Relaxed structures: amorphous Sb52Si16Te32

A learned potential made each cell by melting and quenching, and DFT then relaxed it at 0 K.

A cell of the glass, with its volume free (Sb52Si16Te32), relaxed in r2SCAN+rVV10:
100
Lattice="14.9046 0 0 0 14.9046 0 0 0 14.9046" pbc="T T T"
Si 2.356 4.631 0.031
Sb 13.629 3.823 0.149
Sb 9.755 2.988 0.398
Te 4.348 9.972 0.581
Si 3.047 12.138 0.617
Te 12.081 10.552 0.714
Te 4.698 13.984 1.326
Sb 7.368 6.257 1.498
Te 11.547 6.539 1.839
Te 0.938 11.72 1.943
Si 9.591 4.975 2.11
Sb 10.719 12.615 2.082
Sb 1.307 0.954 2.19
Te 6.972 1.862 2.312
Si 2.467 4.73 2.415
Sb 1.3 8.955 2.54
Sb 12.259 1.902 2.9
Te 8.326 8.564 2.871
Sb 6.691 12.674 2.869
Te 3.907 6.734 2.967
Sb 3.567 2.512 3.071
Sb 13.005 14.041 3.272
Te 0.196 4.864 3.559
Te 8.972 0.434 3.698
Si 14.661 2.314 3.783
Te 13.655 8.912 3.818
Sb 4.705 10.844 3.928
Sb 2.689 14.156 4.141
Sb 6.557 3.818 4.305
Si 6.695 9.297 4.633
Sb 10.939 11.037 4.553
Sb 9.299 4.655 4.72
Sb 10.819 2.217 5.428
Sb 6.633 14.252 5.402
Sb 11.213 13.742 5.552
Te 12.313 5.692 5.74
Te 2.132 9.571 5.694
Sb 2.916 1.729 5.815
Sb 3.262 6.91 5.834
Si 0.202 1.444 5.925
Te 8.321 10.85 5.886
Sb 0.448 13.71 5.853
Sb 10.537 7.817 6.178
Si 14.659 8.75 6.156
Te 5.984 7.522 6.355
Sb 4.58 12.358 6.404
Sb 6.041 2.015 6.57
Sb 14.743 6.358 7.323
Sb 13.149 2.167 7.517
Sb 8.68 13.876 7.492
Sb 8.709 1.822 7.737
Te 13.673 10.554 7.688
Sb 12.983 14.152 7.871
Te 3.019 3.964 8.156
Si 11.831 8.867 8.188
Sb 2.257 13.248 8.243
Sb 5.982 10.795 8.36
Sb 9.116 6.928 8.579
Te 2.251 7.909 8.784
Te 4.535 0.025 8.92
Si 12.993 7.077 9.14
Sb 6.758 13.289 9.592
Te 11.191 5.359 9.654
Te 9.85 9.458 9.658
Te 0.765 0.418 9.844
Te 10.823 13.522 9.793
Si 1.871 2.723 9.935
Te 6.212 5.516 10.162
Sb 3.88 10.69 10.428
Te 14.583 3.913 10.618
Sb 7.783 1.486 10.76
Si 2.574 6.607 10.885
Sb 10.605 1.077 11.267
Te 13.878 7.921 11.351
Si 4.164 5.018 11.514
Sb 3.828 2.456 11.64
Sb 8.272 4.228 11.6
Sb 5.908 8.942 11.678
Si 0.535 5.973 11.812
Te 0.713 11.436 12.069
Sb 4.884 12.802 12.205
Sb 13.378 13.218 12.196
Sb 9.183 12.257 12.498
Sb 3.216 8.445 12.617
Sb 11.734 10.932 12.886
Sb 14.654 1.833 13.213
Sb 11.399 4.189 13.257
Sb 2.294 13.366 13.325
Sb 7.015 0.536 13.489
Si 5.82 10.776 13.556
Sb 9.804 14.73 13.825
Te 8.299 7.068 13.876
Te 4.344 5.978 13.977
Sb 11.158 6.986 14.002
Sb 7.153 3.387 14.134
Sb 2.537 2.119 14.187
Si 0.401 5.654 14.164
Te 13.815 14.418 14.732
Te 7.953 11.252 14.83
Te 0.158 8.076 14.855

A cell of the glass, with its volume free (Sb52Si16Te32), relaxed in r2SCAN+rVV10:
100
Lattice="14.7455 0 0 0 14.7455 0 0 0 14.7455" pbc="T T T"
Te 7.575 13.608 0.012
Sb 1.891 5.537 0.269
Sb 7.464 2.882 0.377
Te 1.883 11.746 0.733
Sb 8.909 6.951 1.052
Sb 0.461 3.134 1.412
Te 13.196 0.18 1.606
Te 2.713 1.44 1.633
Te 14.649 8.374 1.613
Te 5.866 10.027 1.68
Sb 2.828 9.308 1.859
Sb 5.928 0.148 2.081
Sb 9.269 4.295 2.232
Sb 10.785 8.682 2.374
Sb 4.696 3.326 2.544
Te 9.637 12.603 2.589
Te 12.567 5.297 2.66
Sb 3.35 5.921 2.732
Si 11.857 13.645 3.31
Si 14.307 6.86 3.652
Sb 8.025 1.103 3.854
Te 12.876 11.46 3.995
Sb 7.261 5.254 4.1
Si 8.905 9.109 4.096
Si 6.68 9.897 4.076
Sb 0.718 12.546 4.063
Te 4.642 13.242 4.102
Sb 14.719 3.107 4.388
Si 1.322 5.392 4.363
Te 1.804 9.973 4.54
Si 8.496 13.436 4.7
Te 11.475 0.817 4.905
Si 8.855 7.031 5.133
Si 6.631 12.027 5.089
Te 4.249 3.221 5.314
Sb 1.894 1.131 5.455
Te 13.216 8.156 5.505
Sb 5.124 8.311 5.525
Sb 11.26 5.993 5.682
Te 10.041 10.227 6.106
Sb 6.486 1.687 6.269
Si 7.719 3.994 6.371
Te 0.066 13.843 6.52
Sb 10.322 13.516 6.554
Te 1.693 6.351 6.699
Si 7.348 7.669 6.816
Te 10.064 3.388 6.948
Si 6.471 11.418 7.388
Si 4.619 9.976 7.536
Sb 13.722 3.297 7.747
Si 8.117 9.758 7.694
Te 2.451 11.305 7.668
Sb 1.54 2.13 8.144
Sb 3.267 4.447 8.158
Te 6.807 5.601 8.184
Sb 8.583 0.355 8.293
Te 13.145 10.664 8.288
Sb 4.342 14.552 8.478
Te 10.939 6.542 8.559
Si 6.613 13.268 8.831
Sb 1.494 9.082 9.232
Sb 14.036 5.731 9.301
Te 4.352 8.501 9.59
Te 5.421 2.039 9.842
Si 9.127 9.786 9.807
Sb 11.612 8.931 9.969
Sb 11.12 14.625 10.06
Sb 12.954 2.179 10.341
Sb 0.276 14.062 10.256
Sb 2.974 12.945 10.524
Sb 8.802 3.461 10.564
Te 1.907 5.345 10.573
Sb 13.45 11.733 10.897
Te 7.973 7.891 11.066
Si 6.66 12.687 11.112
Te 9.153 11.931 11.209
Sb 11.493 4.483 11.264
Sb 2.417 2.552 11.754
Sb 9.263 1.01 11.899
Sb 0.996 10.214 11.876
Te 14.21 7.823 12.106
Sb 5.003 10.829 12.208
Sb 6.345 0.309 12.327
Te 5.439 5.494 12.253
Sb 3.496 14.62 12.841
Sb 14.549 2.455 13.069
Sb 8.138 4.769 13.066
Sb 0.295 14.374 13.164
Sb 7.314 9.424 13.37
Sb 10.801 7.448 13.667
Te 3.191 8.271 13.694
Sb 12.306 13.676 13.935
Sb 3.931 3.699 13.957
Te 11.379 3.728 14.048
Sb 5.688 7.348 14.604
Te 13.126 11.085 14.593
Sb 4.468 12.52 14.599
Sb 9.816 1.258 14.68
Sb 13.295 6.368 14.702
Sb 10.435 10.177 14.673

A cell of the glass, with its volume free (Sb52Si16Te32), relaxed in r2SCAN+rVV10:
100
Lattice="14.8327 0 0 0 14.8327 0 0 0 14.8327" pbc="T T T"
Si 4.375 6.435 0.042
Te 0.856 2.19 0.36
Te 4.798 4.005 0.614
Sb 8.196 13.754 0.62
Te 10.238 2.554 0.897
Sb 9.396 8.078 0.93
Sb 0.267 10.359 0.915
Sb 13.157 5.28 1.343
Sb 0.104 14.475 1.499
Sb 0.899 6.421 1.644
Sb 7.126 1.325 1.822
Sb 11.183 13.11 1.858
Sb 5.247 8.061 1.954
Te 4.495 0.353 2.179
Te 6.944 11.859 2.268
Sb 11.823 7.68 2.418
Sb 1.801 3.722 2.564
Te 7.801 5.46 2.572
Te 13.376 11.479 2.923
Sb 2.844 11.85 2.87
Sb 2.732 9.025 3.078
Te 11.797 0.613 3.423
Te 9.523 9.557 3.384
Sb 13.901 3.61 3.545
Si 5.041 13.061 3.486
Te 1.655 0.905 4.289
Sb 6.172 3.942 4.297
Si 10.806 6.442 4.521
Sb 7.805 1.548 4.69
Te 10.604 3.923 4.656
Sb 8.364 7.32 4.857
Te 6.157 10.057 4.93
Te 3.852 6.269 5.227
Sb 1.204 12.319 5.193
Te 9.305 13.024 5.444
Sb 14.66 5.639 5.505
Sb 13.033 14.126 5.567
Te 0.376 9.648 5.667
Si 5.293 13.373 5.84
Sb 3.657 9.062 5.956
Si 14.706 1.256 6.116
Si 12.413 6.974 6.132
Sb 12.18 9.622 6.279
Sb 3.113 2.46 6.37
Sb 5.649 1.001 6.589
Si 13.934 3.413 6.83
Te 7.234 4.737 6.812
Sb 7.146 11.886 6.943
Si 11.609 3.704 7
Te 3.424 12.207 7.073
Te 9.376 8.998 7.374
Si 5.014 5.826 7.463
Sb 10.93 14.232 7.518
Te 1.527 0.666 7.971
Si 11.743 5.841 8.05
Sb 9.889 2.065 8.108
Sb 14.447 12.195 8.562
Te 5.234 7.98 8.663
Te 0.709 7.397 8.869
Te 3.83 4.182 8.979
Sb 9.449 6.656 8.98
Sb 12.616 10.018 9.116
Te 14.584 3.439 9.304
Te 7.8 14.138 9.343
Si 13.619 5.766 9.514
Sb 6.391 1.789 9.723
Sb 13.245 14.6 9.705
Sb 10.289 11.623 9.783
Sb 4.044 0.111 10.225
Te 5.673 10.854 10.599
Te 1.585 11.776 10.552
Sb 11.167 2.413 10.742
Sb 2.995 6.759 10.711
Si 5.979 13.322 10.852
Si 11.664 13.262 11.255
Sb 9.034 4.318 11.496
Sb 14.407 8.765 11.468
Sb 10.353 7.106 11.693
Te 0.198 0.591 11.827
Sb 13.077 6.247 12.001
Te 8.925 10.608 12.124
Te 10.078 0.175 12.204
Te 1.599 4.795 12.481
Si 0.435 12.999 12.454
Te 7.173 1.917 12.608
Sb 4.63 3.267 12.73
Te 5.852 7.154 12.91
Sb 2.073 8.786 12.902
Sb 3.514 0.582 13.039
Si 13.07 12.505 12.971
Sb 4.328 11.244 13.14
Sb 5.951 13.798 13.421
Sb 12.975 10.059 13.77
Sb 12.336 3.503 14.071
Sb 9.8 4.904 14.18
Si 2.116 6.564 14.216
Sb 6.284 9.542 14.524
Sb 10.305 10.6 14.613
Sb 12.616 14.5 14.602
Sb 1.759 12.689 14.695

A cell of the glass, with its volume free (Sb52Si16Te32), relaxed in r2SCAN+rVV10:
100
Lattice="14.8219 0 0 0 14.8219 0 0 0 14.8219" pbc="T T T"
Sb 3.193 0.866 0.598
Te 11.249 8.808 0.629
Te 13.909 12.16 0.555
Sb 13.963 7.963 0.691
Sb 7.3 4.776 1.058
Sb 10.228 1.953 1.239
Te 6.613 13.07 1.263
Sb 13.505 5.245 1.364
Te 2.504 9.816 1.735
Sb 7.369 1.648 1.792
Te 1.458 5.438 1.786
Sb 0.624 1.003 2
Si 2.58 12.298 1.958
Sb 6.115 8.577 2.176
Sb 7.969 10.788 2.234
Sb 9.733 6.045 2.426
Si 0.461 13.186 2.441
Te 4.864 5.458 2.63
Sb 4.352 14.029 3.108
Te 10.602 13.954 3.086
Sb 14.778 9.185 3.178
Sb 4.741 2.76 3.44
Sb 11.597 11.313 3.718
Sb 12.915 3.934 4.033
Sb 9.975 3.698 4.127
Te 11.819 8.034 4.144
Sb 0.959 6.712 4.32
Te 7.622 7.778 4.449
Sb 8.175 0.899 4.541
Sb 1.938 2.959 4.519
Sb 12.773 0.216 4.726
Sb 14.152 12.502 4.737
Sb 7.218 10.75 4.99
Te 2.134 0.213 5.152
Te 3.197 8.184 5.292
Te 6.203 13.68 5.303
Si 12.21 5.999 5.522
Te 6.447 2.966 5.811
Sb 5.057 6.1 5.899
Sb 9.793 11.52 6.077
Te 9.867 5.428 6.423
Te 14.189 3.161 6.837
Te 2.823 4.313 7.027
Te 3.238 12.187 7.169
Te 11.967 14.31 7.297
Sb 10.455 1.876 7.493
Sb 13.913 6.185 7.494
Te 12.896 9.059 7.47
Sb 4.298 1.89 7.657
Sb 9.324 9.178 7.721
Sb 0.831 10.232 7.742
Sb 4.851 9.656 7.755
Sb 7.966 13.266 8.019
Te 6.049 6.938 8.474
Sb 7.188 10.694 9.011
Sb 12.486 3.078 9.137
Sb 7.716 3.924 9.239
Sb 11.584 5.818 9.201
Te 1.795 0.339 9.254
Si 3.522 13.268 9.411
Sb 14.266 12.025 9.573
Sb 5.814 14.486 9.592
Sb 1.667 8.201 9.732
Si 12.719 9.944 9.839
Si 10.4 10.283 9.838
Sb 9.048 1.406 9.948
Sb 3.569 5.307 10.135
Sb 5.172 2.888 10.229
Si 3.808 9.575 10.175
Te 9.899 12.822 10.162
Sb 0.836 3.952 10.631
Te 12.808 0.128 11.021
Si 3.136 11.673 11.071
Si 1.417 1.561 11.494
Sb 5.689 8.393 11.582
Te 8.493 5.103 11.654
Si 13.212 8.64 11.74
Si 0.876 11.498 11.701
Te 12.82 6.152 11.77
Te 9.415 9.008 11.844
Sb 11.08 2.248 11.908
Sb 7.799 11.946 12.245
Sb 0.872 8.983 12.401
Sb 6.039 14.31 12.471
Te 11.858 12.069 12.734
Si 14.647 0.325 12.758
Sb 4.249 6.233 12.862
Si 4.296 12.418 12.982
Sb 3.244 2.52 13.051
Sb 6.248 4.109 13.117
Si 11.546 9.582 13.098
Te 1.041 4.31 13.417
Si 0.626 13.027 13.513
Sb 9.156 0.807 13.681
Te 5.586 10.346 13.791
Sb 9.608 12.838 14.42
Si 2.741 13.223 14.586
Te 13.494 1.337 14.758
Te 10.229 4.526 14.753
Te 7.582 7.521 14.818

A cell of the glass, with its volume free (Sb52Si16Te32), relaxed in r2SCAN+rVV10:
100
Lattice="14.8837 0 0 0 14.8837 0 0 0 14.8837" pbc="T T T"
Sb 0.95 11.597 0.206
Sb 4.273 12.949 0.348
Te 3.338 9.859 0.395
Sb 13.452 2.567 0.549
Te 1.286 1.764 0.603
Te 5.372 0.946 0.714
Sb 1.031 7.857 0.906
Sb 8.657 13.186 1.311
Sb 9.916 2.982 1.372
Sb 11.725 10.492 1.414
Te 13.746 5.915 1.468
Te 12.401 0.161 1.716
Te 7.563 4.472 1.855
Te 3.254 6.119 2.429
Sb 11.074 7.902 2.602
Sb 14.191 11.529 2.643
Sb 6.311 12.127 2.644
Sb 8.882 0.839 2.994
Sb 0.703 0.889 3.27
Sb 8.205 8.106 3.259
Sb 6.174 1.58 3.435
Te 2.422 13.436 3.376
Te 10.636 11.849 3.722
Sb 3.473 10.289 3.78
Si 14.308 5.296 3.858
Sb 0.67 9.311 3.909
Si 1.806 5.049 4.209
Te 13.304 2.978 4.313
Sb 8.168 10.692 4.578
Te 2.549 2.621 4.666
Sb 4.891 7.953 4.806
Sb 5.718 13.962 4.812
Te 12.254 8.916 5.019
Te 10.78 5.218 5.426
Si 12.974 6.548 5.416
Te 7.145 4.786 5.466
Si 8.749 6.813 5.546
Sb 9.951 0.996 5.653
Sb 13.613 13.031 5.681
Sb 2.865 12.219 5.967
Te 2.58 6.56 6.116
Te 8.217 13.752 6.251
Sb 0.441 10.75 6.422
Sb 0.007 2.781 6.849
Te 5.805 9.623 6.857
Sb 8.473 3.019 7.237
Sb 0.507 14.754 7.224
Sb 8.631 8.868 7.26
Sb 4.413 3.799 7.364
Te 14.366 6.435 7.545
Te 11.405 12.515 7.455
Sb 6.088 1.461 7.713
Te 12.595 2.502 8.62
Te 5.911 5.816 8.673
Sb 11.543 8.923 8.777
Si 13.72 0.3 9.184
Sb 12.124 6.133 9.249
Te 2.879 8.68 9.152
Te 2.648 2.661 9.325
Sb 7.928 11.654 9.266
Sb 13.95 10.435 9.501
Sb 5.127 12.472 9.495
Si 12.077 13.594 9.647
Te 1.694 13.092 9.771
Sb 1.79 5.302 9.877
Sb 7.56 8.873 10.034
Sb 9.985 0.093 10.419
Sb 6.809 1.586 10.478
Sb 4.233 6.681 10.732
Te 9.41 4.663 11.087
Sb 10.15 8.635 11.229
Si 12.646 11.926 11.174
Sb 0.394 0.359 11.292
Sb 0.881 9.011 11.252
Si 5.504 14.366 11.263
Si 8.898 12.799 11.392
Sb 4.824 10.531 11.613
Sb 13.205 6.688 11.884
Te 5.513 3.534 12.128
Sb 2.171 11.505 12.134
Sb 0.416 4.698 12.351
Te 12.848 2.249 12.565
Sb 10.557 11.123 12.565
Si 7.128 13.586 12.707
Si 10.704 0.874 12.848
Te 3.582 14.742 12.846
Si 7.898 3.87 12.96
Sb 14.012 13.229 12.968
Sb 11.177 5.009 13.269
Sb 2.166 6.707 13.379
Si 5.986 11.801 13.62
Si 8.935 1.962 14.016
Te 14.105 9.512 14.109
Sb 11.486 13.687 14.301
Te 9.711 7.205 14.442
Si 7.759 5.628 14.545
Te 5.715 7.079 14.459
Si 7.575 0.097 14.551
Sb 3.944 4.851 14.787
Te 7.704 10.4 14.757

A cell of the glass, with its volume free (Sb52Si16Te32), relaxed in r2SCAN+rVV10:
100
Lattice="14.821 0 0 0 14.821 0 0 0 14.821" pbc="T T T"
Sb 13.914 7.079 0.304
Te 7.179 10.548 0.413
Te 5.563 7.11 0.711
Te 2.155 14.491 0.706
Sb 2.902 8.069 0.783
Sb 10.81 1.89 0.929
Te 12.578 4.581 1.074
Sb 4.465 3.655 1.214
Sb 1.583 3.958 1.454
Si 7.047 12.757 1.609
Te 8.542 5.356 1.768
Sb 4.906 0.897 2.05
Sb 10.353 10.535 2.33
Si 13.083 13.559 2.344
Sb 5.536 9.46 2.484
Si 14.279 10.222 2.511
Sb 9.432 13.27 2.638
Si 0.603 13.687 2.61
Te 1.693 11.379 2.836
Sb 7.71 1.521 2.929
Te 14.28 2.179 3.215
Sb 10.998 7.441 3.236
Sb 14.272 7.688 3.169
Si 12.533 11.515 3.345
Sb 11.745 0.704 3.425
Te 2.324 7.243 3.399
Te 5.453 12.44 3.544
Sb 11.29 4.632 3.645
Si 7.35 4.001 3.655
Te 4.921 4.549 3.88
Si 0.792 0.392 4.35
Te 7.341 8.655 4.509
Te 3.07 1.273 4.828
Te 13.609 4.879 5.324
Te 6.876 0.625 5.473
Te 9.253 12.569 5.637
Te 8.427 4.617 5.865
Sb 11.909 11.417 5.935
Te 10.678 8.056 5.963
Sb 6.65 10.889 6.136
Sb 1.329 12.193 6.396
Sb 3.801 13.756 6.357
Si 0.112 14.472 6.438
Te 3.704 9.431 6.468
Te 12.448 14.192 6.686
Si 12.685 6.714 6.816
Sb 14.688 8.38 6.816
Te 2.279 5.203 6.876
Sb 4.715 6.746 6.874
Sb 8.891 1.922 7.02
Sb 4.768 2.637 7.871
Te 0.846 1.449 8.102
Te 12.137 3.081 8.137
Si 1.056 6.788 8.471
Te 7.109 9.335 8.696
Te 6.558 13.624 8.717
Si 12.272 5.514 8.82
Sb 3.431 0.272 8.885
Si 3.272 9.987 8.928
Sb 13.721 10.1 8.91
Sb 1.322 11.702 9.249
Sb 7.085 1.787 9.347
Sb 10.098 0.158 9.657
Sb 4.854 6.558 9.77
Si 2.638 7.919 9.792
Sb 10.152 12.118 9.775
Sb 3.32 4.095 9.914
Sb 10.142 6.596 9.949
Sb 13.956 14.319 9.885
Si 14.228 6.003 10.002
Si 5.262 10.461 10.111
Sb 8.232 4.403 10.509
Sb 12.33 1.837 10.709
Si 6.188 12.458 10.933
Sb 13.636 8.288 11.193
Te 12.451 12.228 11.405
Te 14.599 4.083 11.576
Te 8.549 9.02 11.732
Te 0.969 14.439 12.002
Sb 8.613 0.474 12.09
Sb 1.561 8.483 12.084
Sb 8.466 11.85 12.145
Te 4.67 3.277 12.365
Te 4.877 9.325 12.369
Sb 1.057 11.445 12.532
Sb 9.766 3.143 12.617
Sb 6.463 5.479 12.644
Te 11.192 6.148 12.554
Sb 4.648 13.804 12.58
Sb 3.667 11.436 13.892
Te 13.249 1.387 14.111
Sb 1.563 5.991 14.119
Sb 9.763 8.069 14.098
Sb 1.361 2.05 14.153
Sb 11.299 10.59 14.417
Sb 7.593 3.565 14.538
Sb 10.067 14.195 14.534
Sb 12.851 13.386 14.552
Sb 6.535 14.661 14.668
Sb 14.133 10.045 14.758
